Relaxed point defects in ScAlCO (P63mc)

Each is one defect in a periodic cell, named by the atoms that it adds and removes. Nearby atoms may have rearranged, and its site needn't be the most stable one. Unless it was free, the lattice is the bulk crystal's, which may come from another functional.

One C vacancy (Al18C17O18Sc18, charge +2), loosely relaxed in r2SCAN:
71
Lattice="9.7338 0 0 4.8669 8.4297 0 0 0 10.1772" pbc="T T T"
Sc 3.242 1.868 0.014
Sc 6.479 1.864 0.014
Sc 9.731 1.868 0.03
Sc 4.859 4.679 0.015
Sc 8.109 4.687 0.016
Sc 11.35 4.684 0.013
Sc 6.488 7.485 0.017
Sc 12.969 7.484 0.013
C 1.629 0.935 1.429
C 4.868 0.935 1.405
C 8.111 0.935 1.429
C 3.244 3.746 1.424
C 6.496 3.746 1.426
C 9.737 3.751 1.424
C 4.87 6.562 1.427
C 8.115 6.561 1.408
C 11.36 6.559 1.406
Al 9.735 0.005 2.207
Al 4.867 2.806 2.203
Al 8.118 2.808 2.206
Al 11.353 2.808 2.208
Al 6.495 5.623 2.206
Al 9.736 5.633 2.188
Al 12.976 5.621 2.204
Al 8.123 8.425 2.196
Al 11.345 8.424 2.188
O 3.259 0 4.006
O 9.732 0.051 4.027
O 4.866 2.791 4.002
O 8.156 2.784 4.024
O 11.315 2.786 4.023
O 6.502 5.625 4.005
O 9.742 5.626 3.997
O 12.963 5.627 4.003
O 11.347 8.425 4.002
Sc 1.696 0.894 4.991
Sc 8.037 0.897 4.98
Sc 3.255 3.755 5.042
Sc 6.487 3.755 5.041
Sc 9.732 3.836 5.002
Sc 4.872 6.552 5.04
Sc 4.871 0.929 5.087
Sc 8.122 6.558 5.113
Sc 11.347 6.561 5.091
C 3.235 1.864 6.487
C 6.503 1.865 6.486
C 4.869 4.683 6.465
C 8.125 4.672 6.471
C 11.346 4.674 6.485
C 6.49 7.508 6.469
C 9.731 7.49 6.5
C 12.98 7.508 6.481
Al 3.243 0.003 7.31
Al 6.492 0.001 7.306
Al 4.869 2.827 7.295
Al 1.738 2.873 7.317
Al 7.994 2.873 7.321
Al 3.261 5.613 7.294
Al 6.474 5.61 7.295
Al 9.737 5.617 7.304
Al 4.866 8.296 7.319
O 3.236 0.003 9.091
O 6.499 0.003 9.087
O 9.738 0.02 9.075
O 4.87 2.815 9.081
O 8.129 2.805 9.079
O 11.34 2.799 9.077
O 3.25 5.62 9.079
O 6.488 5.619 9.079
O 9.734 5.609 9.084
Sc 9.729 7.486 10.158

One C vacancy (Al18C17O18Sc18, charge +1, atomic moments summing to 0.6 μB), relaxed in r2SCAN:
71
Lattice="9.7338 0 0 4.8669 8.4297 0 0 0 10.1772" pbc="T T T"
Sc 3.239 1.86 0.016
Sc 6.483 1.862 0.005
Sc 9.727 1.869 0.018
Sc 4.862 4.675 0.012
Sc 8.108 4.681 0.009
Sc 11.344 4.68 0.016
Sc 6.49 7.485 -0.001
C 1.623 0.935 1.412
C 4.873 0.937 1.403
C 8.118 0.938 1.407
C 3.24 3.741 1.424
C 6.496 3.741 1.418
C 9.735 3.748 1.417
C 4.869 6.559 1.405
C 8.114 6.555 1.397
C 11.36 6.559 1.399
Al 4.868 2.804 2.204
Al 8.118 2.805 2.212
Al 11.346 2.802 2.221
Al 6.492 5.621 2.198
Al 9.734 5.629 2.192
Al 12.976 5.622 2.2
Al 4.868 8.428 2.199
Al 8.119 8.422 2.189
Al 11.359 8.428 2.193
O 0.005 0.007 3.993
O 6.497 0.002 3.994
O 4.864 2.799 3.999
O 8.146 2.794 4.016
O 11.306 2.78 4.031
O 6.491 5.619 3.993
O 9.741 5.639 3.987
O 12.971 5.621 3.995
O 8.133 8.421 3.985
Sc 1.684 0.882 5.03
Sc 3.249 3.754 5.049
Sc 9.721 3.846 5.036
Sc 4.872 6.555 5.049
Sc 4.886 0.932 5.081
Sc 8.099 0.917 5.061
Sc 6.486 3.758 5.056
Sc 8.114 6.568 5.107
Sc 11.361 6.582 5.089
C 3.221 1.868 6.498
C 6.487 1.874 6.504
C 4.86 4.678 6.48
C 8.108 4.693 6.484
C 11.344 4.674 6.492
C 6.499 7.482 6.489
C 9.739 7.497 6.498
C 12.975 7.489 6.503
Al 6.493 0.002 7.302
Al 4.859 2.824 7.3
Al 1.724 2.877 7.323
Al 8.012 2.884 7.308
Al 3.255 5.609 7.299
Al 6.477 5.613 7.291
Al 9.731 5.625 7.301
Al 4.879 8.316 7.294
Al 8.111 8.426 7.298
O 3.243 0.003 9.083
O 6.494 0.004 9.086
O 9.741 0.027 9.065
O 4.863 2.812 9.089
O 8.133 2.808 9.075
O 11.341 2.801 9.085
O 3.245 5.611 9.087
O 6.486 5.613 9.081
O 9.734 5.615 9.087
Sc 9.729 7.49 10.165
Sc 12.968 7.487 10.176

One Sc vacancy (Al18C18O18Sc17, charge -2, atomic moments summing to 0.6 μB), relaxed in r2SCAN:
71
Lattice="9.7338 0 0 4.8669 8.4297 0 0 0 10.1772" pbc="T T T"
Sc 8.145 4.615 0
Sc 11.32 4.607 -0.001
Sc 9.726 7.488 0.007
C 4.872 0.931 1.432
C 3.24 3.743 1.413
C 6.495 3.744 1.414
C 4.868 6.562 1.416
C 8.127 6.566 1.419
C 11.353 6.564 1.429
C 1.682 0.902 1.493
C 8.063 0.909 1.486
C 9.734 3.819 1.493
Al 9.735 0.055 2.18
Al 4.86 2.805 2.191
Al 8.167 2.783 2.175
Al 11.272 2.765 2.162
Al 6.494 5.621 2.187
Al 9.716 5.64 2.23
Al 12.97 5.616 2.189
Al 8.12 8.399 2.231
Al 11.317 8.402 2.23
O 1.622 2.809 3.989
O 4.866 2.811 3.992
O 8.107 2.808 3.996
O 3.246 5.617 3.99
O 6.49 5.618 3.989
O 9.732 5.658 4.025
O 4.864 8.425 3.998
O 8.143 8.409 4.024
O 11.333 8.415 4.019
Sc 1.632 0.942 5.062
Sc 4.873 0.948 5.095
Sc 8.117 0.942 5.073
Sc 3.242 3.749 5.071
Sc 6.501 3.75 5.078
Sc 9.741 3.757 5.06
Sc 4.873 6.568 5.079
Sc 8.114 6.56 5.098
Sc 11.367 6.56 5.095
C 3.246 1.868 6.466
C 6.486 1.868 6.47
C 9.734 1.872 6.49
C 4.866 4.681 6.502
C 8.111 4.684 6.47
C 11.353 4.685 6.466
C 6.491 7.49 6.47
C 9.734 7.49 6.517
C 12.974 7.49 6.47
Al 0.002 0 7.299
Al 3.238 0.004 7.287
Al 6.495 0.003 7.29
Al 1.623 2.811 7.294
Al 4.866 2.807 7.297
Al 8.113 2.811 7.297
Al 6.492 5.622 7.301
Al 9.735 5.611 7.289
Al 12.975 5.62 7.298
O 1.827 2.928 9.024
O 7.918 2.919 9.029
O 4.865 8.203 9.03
O 3.239 0.008 9.076
O 6.498 0.006 9.078
O 4.867 2.793 9.083
O 6.505 5.629 9.086
O 9.738 5.61 9.077
O 12.964 5.628 9.083
Sc 4.863 4.681 10.14
Sc 3.162 1.883 10.171
Sc 6.557 1.889 10.157
Sc 13.022 7.542 10.159
Sc 6.448 7.552 10.175

One Al vacancy (Al17C18O18Sc18, charge -2, atomic moments summing to 0.6 μB), relaxed in r2SCAN:
71
Lattice="9.7338 0 0 4.8669 8.4297 0 0 0 10.1772" pbc="T T T"
Sc 8.101 4.679 0.02
Sc 11.362 4.683 0.012
Sc 9.733 7.5 0.011
Sc 9.696 1.824 0.093
Sc 6.419 7.484 0.101
Sc 13.042 7.525 0.124
C 8.024 1.009 1.322
C 4.883 6.439 1.313
C 4.856 0.935 1.407
C 1.727 1.001 1.367
C 3.237 3.737 1.405
C 6.491 3.746 1.397
C 9.733 3.752 1.429
C 8.112 6.555 1.43
C 11.365 6.561 1.432
Al 6.51 0.026 2.194
Al 4.866 2.81 2.181
Al 8.093 2.791 2.194
Al 11.355 2.813 2.211
Al 3.28 5.622 2.192
Al 6.458 5.614 2.195
Al 9.738 5.624 2.211
Al 8.11 8.428 2.213
O 3.253 0.002 4.004
O 6.48 0.006 3.991
O 1.627 2.819 4.003
O 4.865 2.809 3.987
O 8.106 2.821 3.992
O 3.246 5.609 3.99
O 6.494 5.609 3.993
O 9.736 5.623 4.004
O 0.008 0.007 4.185
Sc 1.585 0.919 5.041
Sc 8.161 0.921 5.027
Sc 4.874 6.613 5.028
Sc 4.878 0.946 5.099
Sc 3.253 3.756 5.099
Sc 6.494 3.752 5.098
Sc 9.736 3.753 5.089
Sc 8.115 6.562 5.09
Sc 11.369 6.568 5.086
C 3.247 1.875 6.508
C 6.486 1.875 6.504
C 9.732 1.886 6.507
C 4.868 4.679 6.504
C 8.112 4.683 6.484
C 11.354 4.684 6.486
C 6.5 7.486 6.506
C 9.734 7.491 6.487
C 12.972 7.49 6.499
Al 0.002 0.002 7.298
Al 3.237 -0.001 7.295
Al 6.501 0 7.294
Al 4.867 2.81 7.282
Al 8.117 2.806 7.288
Al 11.35 2.805 7.292
Al 6.487 5.628 7.29
Al 9.735 5.622 7.293
Al 12.983 5.631 7.292
O 0.007 0.005 9.093
O 4.854 2.798 9.062
O 8.116 2.839 9.072
O 11.353 2.829 9.08
O 6.516 5.609 9.073
O 9.735 5.622 9.083
O 12.956 5.616 9.074
O 8.124 8.421 9.082
O 11.344 8.415 9.076
Sc 3.244 1.878 10.106
Sc 6.499 1.872 10.131
Sc 4.866 4.694 10.134

One interstitial C atom (Al18C19O18Sc18, charge +2), loosely relaxed in r2SCAN:
73
Lattice="9.7338 0 0 4.8669 8.4297 0 0 0 10.1772" pbc="T T T"
Sc 3.235 1.85 0.016
Sc 6.465 1.847 0.016
Sc 9.714 1.809 0.01
Sc 4.847 4.659 0.018
Sc 8.095 4.673 0.026
Sc 11.341 4.677 0.025
Sc 6.489 7.446 0.068
Sc 12.943 7.445 0.067
C 1.614 0.92 1.419
C 4.857 0.919 1.413
C 8.1 0.917 1.422
C 3.235 3.73 1.414
C 6.48 3.729 1.416
C 8.101 6.549 1.411
C 11.349 6.548 1.411
C 9.726 3.741 1.48
C 4.859 6.532 1.474
Al 1.629 2.781 2.194
Al 4.855 2.792 2.202
Al 8.086 2.781 2.19
Al 3.233 5.597 2.214
Al 6.48 5.597 2.215
Al 9.724 5.662 2.169
Al 8.11 8.418 2.207
Al 11.333 8.416 2.206
Al 14.591 8.422 2.225
O 3.22 0.012 4.016
O 6.491 0.009 4.016
O 9.724 0.051 4.043
O 1.632 2.783 3.993
O 4.856 2.792 4
O 8.089 2.783 3.993
O 6.499 5.616 4.009
O 12.947 5.617 4.008
O 9.723 5.769 3.962
Sc 9.731 3.894 4.734
Sc 1.688 0.909 5.037
Sc 8.03 0.905 5.023
Sc 3.256 3.761 5.04
Sc 6.468 3.758 5.037
Sc 4.861 6.55 5.029
Sc 4.86 0.936 5.103
Sc 8.104 6.57 5.117
Sc 11.348 6.564 5.118
C 9.728 2.368 6.239
C 3.217 1.863 6.497
C 6.491 1.861 6.495
C 4.858 4.67 6.477
C 8.098 4.701 6.462
C 11.35 4.7 6.463
C 6.482 7.468 6.506
C 9.72 7.495 6.51
C 12.962 7.468 6.49
C 9.701 1.441 7.069
Al 4.857 2.805 7.291
Al 7.912 2.945 7.342
Al 1.802 2.954 7.341
Al 3.236 5.592 7.287
Al 6.473 5.588 7.296
Al 9.726 5.597 7.289
Al 8.1 8.421 7.326
Al 11.347 8.421 7.32
Al 4.848 8.016 7.478
O 4.857 2.796 9.079
O 8.106 2.81 9.089
O 11.336 2.808 9.087
O 3.232 5.591 9.078
O 6.48 5.59 9.085
O 9.723 5.589 9.083
O 8.088 8.419 9.105
O 11.361 8.418 9.1
O 4.854 8.262 9.216
Sc 9.72 7.476 10.146

One interstitial C atom (Al18C19O18Sc18, charge +4), loosely relaxed in r2SCAN:
73
Lattice="9.7338 0 0 4.8669 8.4297 0 0 0 10.1772" pbc="T T T"
C 8.11 0.94 1.413
C 1.911 1.107 1.409
C 4.567 1.118 1.395
C 3.25 3.397 1.4
C 6.515 3.763 1.41
C 9.71 3.762 1.404
C 8.11 6.532 1.403
C 4.871 6.552 1.413
C 11.348 6.552 1.412
C 3.233 1.866 1.457
Al 8.11 2.826 2.229
Al 6.5 5.613 2.231
Al 9.722 5.615 2.226
Al 14.516 8.38 2.248
Al 5.016 2.898 2.294
Al 11.204 2.904 2.297
Al 12.973 5.725 2.25
Al 8.114 8.254 2.3
Al 11.444 8.372 2.252
O 0.038 0.02 3.995
O 3.244 0.001 4.047
O 6.453 0.019 3.997
O 4.865 2.81 4.043
O 8.113 2.812 4.004
O 11.356 2.813 4.044
O 3.243 5.583 3.996
O 6.491 5.621 4.005
O 9.732 5.62 4.001
Sc 1.604 0.932 5.132
Sc 4.895 0.93 5.136
Sc 8.118 0.955 5.123
Sc 3.25 3.778 5.137
Sc 6.514 3.763 5.101
Sc 9.717 3.766 5.102
Sc 8.117 6.539 5.104
Sc 4.88 6.559 5.123
Sc 11.352 6.558 5.125
C 6.504 1.864 6.495
C 9.715 1.866 6.496
C 4.868 4.701 6.496
C 8.108 4.681 6.528
C 11.352 4.7 6.499
C 6.475 7.482 6.496
C 9.745 7.482 6.499
C 12.977 7.494 6.55
C 3.244 1.874 6.748
Al 4.953 2.86 7.25
Al 0.005 0.004 7.313
Al 6.485 0.003 7.314
Al 8.11 2.808 7.299
Al 11.268 2.86 7.252
Al 3.245 5.617 7.312
Al 6.487 5.621 7.3
Al 9.732 5.621 7.295
Al 8.11 8.332 7.254
O 0.048 0.03 9.134
O 6.441 0.029 9.136
O 8.106 2.796 9.113
O 4.987 2.881 9.053
O 11.235 2.875 9.057
O 3.244 5.564 9.133
O 6.473 5.623 9.114
O 9.747 5.626 9.111
O 8.107 8.295 9.058
Sc 3.245 1.877 9.371
Sc 11.302 4.684 10.147
Sc 9.705 7.446 10.148
Sc 12.974 7.49 10.071
Sc 6.509 1.906 10.157
Sc 9.701 1.908 10.159
Sc 4.904 4.685 10.153
Sc 8.105 4.679 10.161
Sc 6.502 7.448 10.156

One interstitial C atom (Al18C19O18Sc18, charge -2), loosely relaxed in r2SCAN:
73
Lattice="9.7338 0 0 4.8669 8.4297 0 0 0 10.1772" pbc="T T T"
Sc 3.239 1.863 0.031
Sc 6.446 1.855 0.047
Sc 11.35 4.674 0.026
Sc 9.714 7.475 0.002
Sc 12.95 7.456 0.041
Sc 8.082 4.693 0.055
Sc 6.484 7.453 0.053
C 1.625 0.915 1.388
C 4.854 0.922 1.43
C 8.084 0.916 1.371
C 3.244 3.741 1.429
C 6.46 3.749 1.443
C 9.722 3.751 1.38
C 4.857 6.526 1.441
C 8.106 6.549 1.437
C 11.343 6.546 1.429
Al 9.714 0.025 2.134
Al 8.127 2.775 2.135
Al 11.313 2.781 2.129
Al 4.852 2.812 2.226
Al 3.241 5.6 2.224
Al 6.465 5.603 2.236
Al 9.725 5.619 2.207
Al 8.112 8.413 2.211
Al 11.341 8.415 2.215
O 1.649 2.828 3.912
O 8.065 2.812 3.92
O 4.843 8.379 3.919
O 4.852 2.797 4.015
O 6.486 5.614 4.022
O 12.965 5.606 4.014
O 9.725 5.658 3.988
O 8.153 8.392 3.992
O 11.333 8.411 3.996
Sc 1.609 0.951 4.956
Sc 9.743 3.724 4.973
Sc 4.867 0.937 5.113
Sc 8.139 0.953 5.055
Sc 3.232 3.738 5.109
Sc 6.514 3.731 5.094
Sc 4.865 6.583 5.095
Sc 8.112 6.555 5.126
Sc 11.354 6.554 5.111
C 9.805 1.891 6.103
C 3.24 1.859 6.496
C 6.487 1.868 6.507
C 4.858 4.672 6.51
C 8.098 4.666 6.505
C 11.346 4.674 6.498
C 6.476 7.482 6.504
C 9.725 7.482 6.512
C 12.977 7.489 6.501
Al 3.213 0.006 7.296
Al 6.5 0.002 7.304
Al 1.633 2.806 7.324
Al 4.854 2.798 7.3
Al 6.477 5.609 7.305
Al 9.727 5.583 7.295
Al 12.966 5.611 7.296
Al 8.024 2.855 7.392
Al 4.87 8.343 7.379
C 9.66 1.841 7.577
O 4.852 2.792 9.089
O 1.848 2.932 9.125
O 6.48 5.611 9.094
O 9.722 5.616 9.091
O 12.959 5.612 9.084
O 8.104 8.415 9.094
O 11.336 8.413 9.096
O 7.823 2.963 9.174
O 4.861 8.108 9.165
Sc 9.698 1.85 9.712
Sc 4.842 4.665 10.174

One interstitial C atom (Al18C19O18Sc18, charge -4), loosely relaxed in r2SCAN:
73
Lattice="9.7338 0 0 4.8669 8.4297 0 0 0 10.1772" pbc="T T T"
Sc 6.461 1.883 0.034
Sc 9.746 1.88 0.032
Sc 4.862 4.651 0.038
Sc 8.105 4.678 0.019
Sc 11.344 4.651 0.04
Sc 6.502 7.496 0.032
Sc 9.701 7.494 0.04
C 1.588 0.914 1.278
C 4.909 0.912 1.277
C 3.245 3.795 1.275
C 8.113 0.942 1.415
C 6.488 3.746 1.391
C 9.743 3.744 1.392
C 4.873 6.554 1.416
C 8.113 6.564 1.391
C 11.356 6.556 1.416
Al 8.112 2.83 2.225
Al 6.507 5.61 2.227
Al 9.716 5.609 2.222
Al 12.98 5.629 2.17
Al 11.365 8.426 2.171
Al 14.591 8.424 2.168
Al 3.243 0.19 2.303
Al 1.787 2.712 2.304
Al 4.709 2.718 2.304
C 3.256 1.88 3.469
O 0.011 0.008 3.953
O 6.475 0.009 3.956
O 8.113 2.823 4.016
O 5.256 3.041 3.982
O 10.969 3.013 3.987
O 3.245 5.604 3.954
O 6.502 5.614 4.018
O 9.723 5.613 4.014
O 8.096 7.994 3.986
Sc 1.744 1.012 4.841
Sc 4.76 1.011 4.864
Sc 3.253 3.624 4.869
Sc 8.121 0.969 5.091
Sc 4.895 6.553 5.091
Sc 11.344 6.552 5.095
Sc 6.546 3.78 5.217
Sc 9.689 3.785 5.217
Sc 8.119 6.502 5.216
C 12.978 7.492 6.444
C 3.246 1.874 6.519
C 6.501 1.875 6.519
C 9.72 1.875 6.518
C 4.874 4.693 6.519
C 11.351 4.692 6.517
C 6.485 7.48 6.519
C 9.74 7.484 6.516
C 8.113 4.684 6.633
Al 0.025 0.016 7.255
Al 3.242 0.015 7.256
Al 6.466 0.017 7.256
Al 1.633 2.8 7.256
Al 4.857 2.804 7.256
Al 8.112 2.782 7.34
Al 3.247 5.592 7.254
Al 6.465 5.634 7.34
Al 9.763 5.637 7.339
O 12.981 5.66 9.048
O 4.885 2.819 9.056
O 8.114 2.793 9.111
O 11.336 2.818 9.055
O 6.475 5.631 9.11
O 9.752 5.631 9.107
O 8.109 8.409 9.056
O 11.393 8.412 9.05
O 14.566 8.411 9.05
Sc 3.237 1.867 10.09
Sc 12.969 7.485 10.123

One interstitial C atom (Al18C19O18Sc18, charge +1, atomic moments summing to 0.6 μB), loosely relaxed in r2SCAN:
73
Lattice="9.7338 0 0 4.8669 8.4297 0 0 0 10.1772" pbc="T T T"
Sc 6.467 1.845 0.009
Sc 3.226 1.855 0.004
Sc 4.848 4.659 0.008
Sc 8.099 4.673 0.022
Sc 11.331 4.671 0.018
Sc 6.489 7.444 0.066
Sc 12.936 7.45 0.071
C 1.612 0.919 1.411
C 4.856 0.922 1.412
C 8.105 0.923 1.4
C 3.234 3.732 1.411
C 6.475 3.731 1.399
C 9.722 3.738 1.447
C 8.101 6.548 1.413
C 11.347 6.548 1.421
C 4.854 6.529 1.472
Al 6.479 -0.001 2.218
Al 1.617 2.785 2.183
Al 4.853 2.794 2.204
Al 8.087 2.784 2.182
Al 3.231 5.593 2.223
Al 6.476 5.595 2.215
Al 9.722 5.648 2.179
Al 8.107 8.422 2.209
Al 14.585 8.427 2.225
O 3.222 0.015 4.012
O 6.511 0.036 4.014
O 9.728 0.038 4.038
O 1.634 2.795 3.979
O 4.853 2.798 3.999
O 8.045 2.82 3.96
O 6.495 5.617 4.005
O 12.954 5.611 4.011
O 9.715 5.753 3.962
Sc 9.736 3.874 4.819
Sc 1.682 0.924 5.043
Sc 6.476 3.753 5.033
Sc 4.86 6.547 5.044
Sc 4.889 0.933 5.097
Sc 8.11 0.938 5.131
Sc 3.251 3.758 5.063
Sc 8.113 6.57 5.113
Sc 11.372 6.581 5.118
C 9.726 2.328 6.214
C 3.214 1.868 6.494
C 6.489 1.868 6.511
C 4.855 4.667 6.488
C 8.102 4.702 6.468
C 11.355 4.71 6.468
C 12.959 7.43 6.508
C 6.48 7.466 6.504
C 9.718 7.503 6.504
C 9.719 1.421 7.108
Al 3.227 0.001 7.314
Al 4.849 2.805 7.293
Al 1.725 2.925 7.308
Al 7.936 2.939 7.329
Al 6.474 5.588 7.29
Al 9.734 5.61 7.28
Al 12.955 5.584 7.295
Al 11.349 8.413 7.312
Al 4.833 8.013 7.479
O 4.853 2.794 9.083
O 8.107 2.816 9.081
O 11.352 2.83 9.078
O 6.482 5.592 9.08
O 9.723 5.602 9.075
O 12.96 5.59 9.089
O 8.089 8.419 9.098
O 11.354 8.412 9.094
O 4.849 8.229 9.224
Sc 9.72 1.805 10.139
Sc 9.718 7.478 10.157

One interstitial C atom (Al18C19O18Sc18, charge +3, atomic moments summing to 0.6 μB), loosely relaxed in r2SCAN:
73
Lattice="9.7338 0 0 4.8669 8.4297 0 0 0 10.1772" pbc="T T T"
Sc 9.721 1.891 0.005
Sc 6.497 7.472 0
C 1.917 1.122 1.322
C 8.101 0.937 1.431
C 4.624 1.113 1.378
C 3.264 3.48 1.423
C 6.521 3.766 1.406
C 9.716 3.759 1.405
C 4.86 6.544 1.426
C 8.112 6.544 1.404
C 11.353 6.55 1.42
C 3.261 1.901 1.456
Al 8.112 2.825 2.233
Al 6.501 5.616 2.228
Al 9.724 5.616 2.224
Al 5.011 2.901 2.292
Al 11.234 2.897 2.283
Al 12.972 5.64 2.252
Al 8.119 8.297 2.273
Al 11.399 8.396 2.258
Al 14.477 8.357 2.277
O 0.013 0.006 4.019
O 3.237 0.006 4.026
O 6.466 0.01 4.013
O 4.876 2.81 4.042
O 8.109 2.812 4.01
O 11.349 2.801 4.034
O 3.242 5.597 4.012
O 6.49 5.617 4.005
O 9.728 5.617 4.002
Sc 1.609 0.932 5.13
Sc 4.886 0.934 5.131
Sc 8.114 0.952 5.132
Sc 3.249 3.768 5.127
Sc 6.507 3.763 5.108
Sc 9.724 3.761 5.099
Sc 8.114 6.548 5.092
Sc 4.879 6.554 5.128
Sc 11.353 6.557 5.117
C 6.498 1.866 6.502
C 9.719 1.866 6.498
C 4.865 4.695 6.501
C 8.109 4.682 6.518
C 11.352 4.696 6.494
C 6.475 7.482 6.493
C 9.743 7.481 6.491
C 12.975 7.489 6.547
C 3.241 1.869 6.661
Al 8.111 8.348 7.247
Al 0.001 0.001 7.318
Al 6.484 -0.001 7.313
Al 4.926 2.846 7.26
Al 8.113 2.809 7.303
Al 11.29 2.85 7.254
Al 3.242 5.616 7.314
Al 6.489 5.624 7.298
Al 9.732 5.621 7.29
O 11.24 2.887 9.044
O 8.114 8.277 9.035
O 0.034 0.021 9.134
O 6.454 0.019 9.129
O 8.115 2.801 9.108
O 4.972 2.877 9.053
O 3.243 5.58 9.128
O 6.482 5.63 9.106
O 9.742 5.628 9.1
Sc 3.227 1.847 9.508
Sc 4.902 4.688 10.144
Sc 8.103 4.675 10.15
Sc 11.307 4.687 10.139
Sc 9.714 7.455 10.15
Sc 12.967 7.487 10.117
Sc 6.503 1.896 10.159

One interstitial C atom (Al18C19O18Sc18, charge -1, atomic moments summing to 0.6 μB), loosely relaxed in r2SCAN:
73
Lattice="9.7338 0 0 4.8669 8.4297 0 0 0 10.1772" pbc="T T T"
Sc 6.45 1.855 0.036
Sc 4.844 4.666 0.004
Sc 8.078 4.679 0.029
Sc 6.471 7.452 0.032
Sc 12.951 7.457 0.038
Sc 3.254 1.857 0.058
Sc 11.351 4.692 0.057
C 1.617 0.92 1.37
C 4.852 0.921 1.434
C 8.087 0.919 1.389
C 6.468 3.742 1.43
C 9.721 3.741 1.368
C 4.857 6.532 1.434
C 8.096 6.545 1.424
C 11.342 6.545 1.435
C 3.244 3.742 1.459
Al 9.722 0.019 2.135
Al 8.126 2.784 2.135
Al 4.859 2.811 2.227
Al 11.311 2.778 2.152
Al 3.247 5.606 2.23
Al 6.465 5.6 2.224
Al 9.714 5.614 2.196
Al 8.099 8.409 2.205
Al 11.332 8.411 2.205
O 8.083 2.831 3.921
O 4.872 8.39 3.921
O 4.859 2.79 4.018
O 11.341 2.798 3.953
O 6.484 5.611 4.015
O 9.714 5.629 3.984
O 12.962 5.618 4.02
O 8.109 8.403 3.992
O 11.3 8.393 3.992
Sc 1.618 0.914 5.004
Sc 8.106 0.937 4.954
Sc 9.709 3.758 4.994
Sc 4.871 0.933 5.113
Sc 3.227 3.738 5.076
Sc 6.496 3.734 5.089
Sc 4.864 6.574 5.087
Sc 8.115 6.555 5.115
Sc 11.352 6.559 5.114
C 9.621 1.818 6.157
C 3.225 1.87 6.494
C 6.477 1.863 6.499
C 4.858 4.674 6.498
C 8.108 4.672 6.494
C 11.349 4.66 6.494
C 6.483 7.49 6.493
C 9.725 7.484 6.513
C 12.968 7.483 6.498
Al 3.221 0.008 7.304
Al 6.499 0.003 7.302
Al 4.861 2.806 7.3
Al 8.046 2.845 7.343
Al 3.241 5.611 7.3
Al 6.478 5.609 7.295
Al 9.731 5.59 7.299
Al 4.869 8.342 7.348
Al 1.756 2.884 7.406
C 9.798 1.895 7.558
O 4.852 2.795 9.089
O 7.872 2.904 9.138
O 6.478 5.608 9.081
O 9.726 5.612 9.09
O 12.961 5.609 9.088
O 4.833 8.163 9.141
O 8.103 8.42 9.095
O 11.34 8.414 9.096
O 1.854 2.942 9.179
Sc 9.732 1.861 9.794
Sc 9.71 7.472 10.176

One interstitial C atom (Al18C19O18Sc18, charge -3, atomic moments summing to 0.7 μB), loosely relaxed in r2SCAN:
73
Lattice="9.7338 0 0 4.8669 8.4297 0 0 0 10.1772" pbc="T T T"
Sc 6.48 1.88 0.015
Sc 9.748 1.89 0.036
Sc 4.867 4.673 0.015
Sc 8.112 4.685 0.012
Sc 11.353 4.669 0.023
Sc 6.511 7.496 0.039
Sc 9.717 7.495 0.028
C 1.617 0.937 1.349
C 4.92 0.926 1.284
C 3.259 3.807 1.27
C 8.126 0.946 1.415
C 6.493 3.751 1.385
C 9.753 3.752 1.39
C 4.883 6.566 1.416
C 8.124 6.571 1.39
C 11.363 6.563 1.409
Al 0.004 0.004 2.19
Al 6.506 0.004 2.174
Al 4.774 2.762 2.231
Al 8.119 2.833 2.221
Al 3.254 5.637 2.17
Al 6.512 5.618 2.222
Al 9.726 5.617 2.216
Al 3.277 0.175 2.287
Al 1.774 2.767 2.276
C 3.315 1.938 3.501
O 6.464 0.003 3.96
O 8.093 2.821 4.009
O 10.949 2.901 3.978
O 5.193 2.967 3.975
O 3.236 5.593 3.957
O 6.489 5.594 4.011
O 9.724 5.609 4.008
O 8.015 8.027 3.981
O 4.865 8.427 3.976
Sc 1.708 0.985 4.914
Sc 4.762 0.983 4.914
Sc 3.233 3.635 4.919
Sc 8.11 0.962 5.086
Sc 4.883 6.546 5.088
Sc 11.344 6.551 5.09
Sc 6.529 3.77 5.188
Sc 9.689 3.774 5.192
Sc 8.111 6.502 5.193
C 3.236 1.865 6.538
C 6.49 1.866 6.513
C 9.719 1.865 6.517
C 4.864 4.683 6.51
C 11.345 4.682 6.507
C 6.479 7.481 6.516
C 9.73 7.481 6.507
C 12.974 7.488 6.454
C 8.101 4.674 6.605
Al 0.016 0.008 7.271
Al 3.236 0.003 7.272
Al 6.466 0.008 7.26
Al 1.62 2.797 7.27
Al 4.856 2.8 7.262
Al 8.106 2.779 7.328
Al 3.241 5.594 7.255
Al 6.461 5.627 7.328
Al 9.75 5.628 7.324
O 12.985 5.664 9.048
O 4.891 2.823 9.06
O 8.127 2.797 9.105
O 11.34 2.816 9.067
O 6.485 5.643 9.103
O 9.751 5.633 9.094
O 8.11 8.416 9.07
O 11.393 8.416 9.054
O 14.593 8.426 9.072
Sc 3.248 1.877 10.085
Sc 12.981 7.494 10.134
